Monoclinic RaCoN3 from first principles

The starting structure is a guess, made by putting other elements into another crystal's structure, with its cell estimated from like compounds, by learned potentials and a fit to DFT's volumes.

The DFT code relaxed the cell in r2SCAN, with the DFT code's soft PAW datasets, plane waves to 540 eV, Gaussian smearing of 0.02 eV. That geometry also served for the hybrid HSE06. A copy was also relaxed with PBEsol and the machine-learned potential PET-MAD-S 1.6.

Computing times, on virtual CPUs of a shared Intel Xeon server
Method | k-points | One run
r2SCAN | 6×6×4 | 2 min on 2 CPUs
PBEsol | 6×6×4 | 90 s on 2 CPUs
HSE06 | 4×4×2 | 2.3 min on 2 CPUs
HISS | 4×4×2 | 2 min on 2 CPUs
PET-MAD-S 1.6 | n/a | under 1 s on 1 CPU
One run is the wall time to compute the 10-atom cell from scratch, at fixed geometry with those k-points, plus any analysis of its bands, orbitals and charges, which differs between methods.

The properties listed below are for a state with no moment on Co. Spin-orbit coupling is left out of the properties listed below, though the crystal holds Ra.

Band gap (eV): r2SCAN gives 0.06, HSE06 gives 0.74, PBEsol gives 0.00
Formation energy (eV/atom): r2SCAN gives −0.345, PBEsol gives −0.380
Volume per atom (Å³): r2SCAN gives 19.76, PBEsol gives 19.16, PET-MAD-S 1.6 gives 19.26
Bulk modulus (GPa): PBEsol gives 43, PET-MAD-S 1.6 gives 51
Shear modulus (GPa): PBEsol gives 12, PET-MAD-S 1.6 gives 13
Debye temperature from elasticity (K): PBEsol gives 181, PET-MAD-S 1.6 gives 192

The r2SCAN gap is so narrow that the bands may be crossed or inverted.

At 0 K, PBEsol finds no imaginary vibration at the zone centre.

data_RaCoN3
_symmetry_space_group_name_H-M 'C2/m'
_symmetry_Int_Tables_number 12
_cell_length_a 11.451
_cell_length_b 4.51
_cell_length_c 7.8
_cell_angle_alpha 90
_cell_angle_beta 101.1
_cell_angle_gamma 90
loop_
_atom_site_label
_atom_site_fract_x
_atom_site_fract_y
_atom_site_fract_z
N1 0.3564 0 0.001
N2 0.3816 0 0.5293
N3 0.4064 0 0.1467
Co1 0.466 0 0.3614
Ra1 0.1693 0 0.2678